Relaxed point defects in HfNb3O6 (R-3)

Each is one defect in a periodic cell, named by the atoms that it adds and removes. Nearby atoms may have rearranged, and its site needn't be the most stable one. Unless it was free, the lattice is the bulk crystal's, which may come from another functional.

One interstitial He atom (HeHf2Nb6O12), relaxed in r2SCAN with the lattice free:
21
Lattice="-4.0743 2.3532 4.8579 -4.0749 -2.3514 -4.8593 0.0019 -4.7036 4.8582" pbc="T T T"
Hf -3.963 -2.455 -0.771
O -3.66 -4.23 0.119
O -5.65 -1.827 0.12
O -2.575 -1.308 0.12
Nb -3.017 -5.826 1.21
Nb -7.354 -1.585 1.21
Nb -1.513 0.046 1.211
O -1.458 -4.65 2.429
O -7.112 -3.524 2.428
O -3.312 0.808 2.43
He -3.921 -2.477 2.513
O -4.61 -5.718 2.598
O -0.81 -1.386 2.599
O -6.465 -0.26 2.598
Nb -6.409 -4.956 3.816
Nb -0.569 -3.325 3.817
Nb -4.905 0.916 3.817
O -5.348 -3.602 4.907
O -2.271 -3.083 4.908
O -4.262 -0.68 4.908
Hf -3.96 -2.455 5.798
